Relaxed point defects in AlN5Nb4 (P63/mmc)

Each is one defect in a periodic cell, named by the atoms that it adds and removes. Nearby atoms may have rearranged, and its site needn't be the most stable one. Unless it was free, the lattice is the bulk crystal's, which may come from another functional.

One Nb vacancy (Al18N90Nb71), relaxed in r2SCAN:
179
Lattice="-8.8268 0 0 4.4134 -7.6443 0 0 0 27.4832" pbc="T T T"
Al -4.404 -7.639 0.04
Al -1.481 -7.639 0.04
Al -2.942 -5.107 0.04
Al -0.001 -5.097 0.016
Al 2.943 -5.097 0.016
Al -4.412 -2.547 0.019
Al -1.473 -2.547 0.019
Al 1.471 -2.547 0.016
Al -2.942 -0.002 0.019
N 1.471 -5.946 1.133
N -5.884 -3.397 1.133
N -2.942 -3.397 1.136
N 0 -3.397 1.133
N -4.413 -0.849 1.136
N -1.471 -0.849 1.136
N -4.398 -5.954 1.165
N -1.486 -5.954 1.165
N -7.356 -0.832 1.165
Nb 0.004 -6.784 2.572
Nb 2.938 -6.784 2.572
Nb -4.425 -4.248 2.572
Nb -1.46 -4.248 2.572
Nb 1.471 -4.247 2.569
Nb -5.892 -1.708 2.572
Nb -2.942 -1.699 2.567
Nb 0.007 -1.708 2.572
Nb -2.942 -6.795 2.721
N 1.471 -5.962 4.017
N -4.502 -5.894 3.957
N -1.383 -5.894 3.957
N -5.87 -3.389 4.017
N -2.942 -3.404 4.006
N -0.014 -3.389 4.017
N -7.356 -0.952 3.957
N -4.419 -0.846 4.006
N -1.465 -0.846 4.006
Nb -0.034 -6.773 5.429
Nb 2.976 -6.773 5.429
Nb -4.415 -4.287 5.429
Nb -1.469 -4.287 5.429
Nb 1.471 -4.247 5.428
Nb -5.92 -1.68 5.429
Nb -2.942 -1.699 5.428
Nb 0.036 -1.68 5.429
N 1.471 -5.962 6.842
N -5.87 -3.389 6.842
N -0.015 -3.389 6.842
N -4.503 -5.894 6.906
N -1.381 -5.894 6.906
N -2.942 -3.406 6.855
N -7.356 -0.953 6.906
N -4.421 -0.845 6.855
N -1.464 -0.845 6.855
Nb -2.942 -6.795 8.154
Nb 0.003 -6.785 8.297
Nb 2.939 -6.785 8.297
Nb -4.424 -4.249 8.297
Nb -1.461 -4.249 8.297
Nb 1.471 -4.247 8.299
Nb -5.891 -1.707 8.297
Nb -2.942 -1.699 8.302
Nb 0.007 -1.707 8.297
N -4.404 -5.951 9.715
N -1.48 -5.951 9.715
N 1.471 -5.945 9.741
N -5.885 -3.398 9.741
N -2.942 -3.397 9.743
N 0.001 -3.398 9.741
N -7.356 -0.839 9.715
N -4.413 -0.85 9.743
N -1.471 -0.85 9.743
Nb -2.942 -6.795 11.135
Nb -0.002 -6.795 11.165
Nb 2.944 -6.795 11.165
Nb -4.413 -4.248 11.165
Nb -1.472 -4.248 11.165
Nb 1.471 -4.247 11.17
Nb -5.885 -1.697 11.165
Nb -2.942 -1.699 11.171
Nb 0.001 -1.697 11.165
N -4.409 -5.948 12.595
N -1.475 -5.948 12.595
N 1.471 -5.946 12.604
N -5.884 -3.397 12.604
N -2.942 -3.398 12.605
N 0 -3.397 12.604
N -7.356 -0.844 12.595
N -4.414 -0.849 12.605
N -1.47 -0.849 12.605
Al -4.411 -7.643 13.721
Al -1.473 -7.643 13.721
Al -2.942 -5.099 13.721
Al 0 -5.096 13.726
Al 2.943 -5.096 13.726
Al -4.414 -2.548 13.727
Al -1.471 -2.548 13.727
Al 1.471 -2.548 13.726
Al -2.942 0.001 13.727
N -2.942 -6.795 14.858
N -0.001 -6.794 14.858
N 2.943 -6.794 14.858
N -4.414 -4.248 14.858
N -1.471 -4.248 14.858
N 1.471 -4.247 14.86
N -5.886 -1.698 14.858
N -2.942 -1.699 14.859
N 0.001 -1.698 14.858
Nb -4.413 -5.946 16.291
Nb -1.471 -5.946 16.291
Nb 1.471 -5.945 16.291
Nb -5.885 -3.398 16.291
Nb -2.942 -3.398 16.29
Nb 0 -3.398 16.291
Nb -7.356 -0.849 16.291
Nb -4.414 -0.849 16.29
Nb -1.471 -0.849 16.29
N -2.942 -6.795 17.728
N 0 -6.795 17.728
N 2.942 -6.795 17.728
N -4.413 -4.247 17.728
N -1.471 -4.247 17.728
N 1.471 -4.247 17.728
N -5.885 -1.699 17.728
N -2.942 -1.699 17.728
N 0 -1.699 17.728
Nb -4.413 -5.946 19.17
Nb -1.471 -5.946 19.17
Nb 1.471 -5.946 19.17
Nb -5.885 -3.397 19.17
Nb -2.942 -3.397 19.17
Nb 0 -3.397 19.17
Nb -7.356 -0.849 19.17
Nb -4.413 -0.849 19.17
Nb -1.471 -0.849 19.17
N -2.942 -6.795 20.615
N 0 -6.795 20.615
N 2.942 -6.795 20.615
N -4.413 -4.247 20.615
N -1.471 -4.247 20.615
N 1.471 -4.247 20.615
N -5.884 -1.699 20.615
N -2.942 -1.699 20.615
N 0 -1.699 20.615
Nb -4.413 -5.946 22.061
Nb -1.471 -5.946 22.061
Nb 1.471 -5.946 22.06
Nb -5.884 -3.397 22.06
Nb -2.942 -3.397 22.061
Nb 0 -3.397 22.06
Nb -7.356 -0.849 22.061
Nb -4.413 -0.849 22.061
Nb -1.471 -0.849 22.061
N -2.942 -6.795 23.502
N 0 -6.795 23.502
N 2.943 -6.795 23.502
N -4.413 -4.247 23.502
N -1.471 -4.247 23.502
N 1.471 -4.247 23.5
N -5.885 -1.698 23.502
N -2.942 -1.699 23.502
N 0 -1.698 23.502
Nb -4.413 -5.946 24.941
Nb -1.472 -5.946 24.941
Nb 1.471 -5.945 24.939
Nb -5.885 -3.398 24.939
Nb -2.942 -3.399 24.941
Nb 0 -3.398 24.939
Nb -7.356 -0.849 24.941
Nb -4.415 -0.849 24.941
Nb -1.47 -0.849 24.941
N -2.942 -6.795 26.373
N -0.003 -6.793 26.371
N 2.945 -6.793 26.371
N -4.414 -4.251 26.371
N -1.471 -4.251 26.371
N 1.471 -4.247 26.366
N -5.888 -1.697 26.371
N -2.942 -1.699 26.367
N 0.003 -1.697 26.371
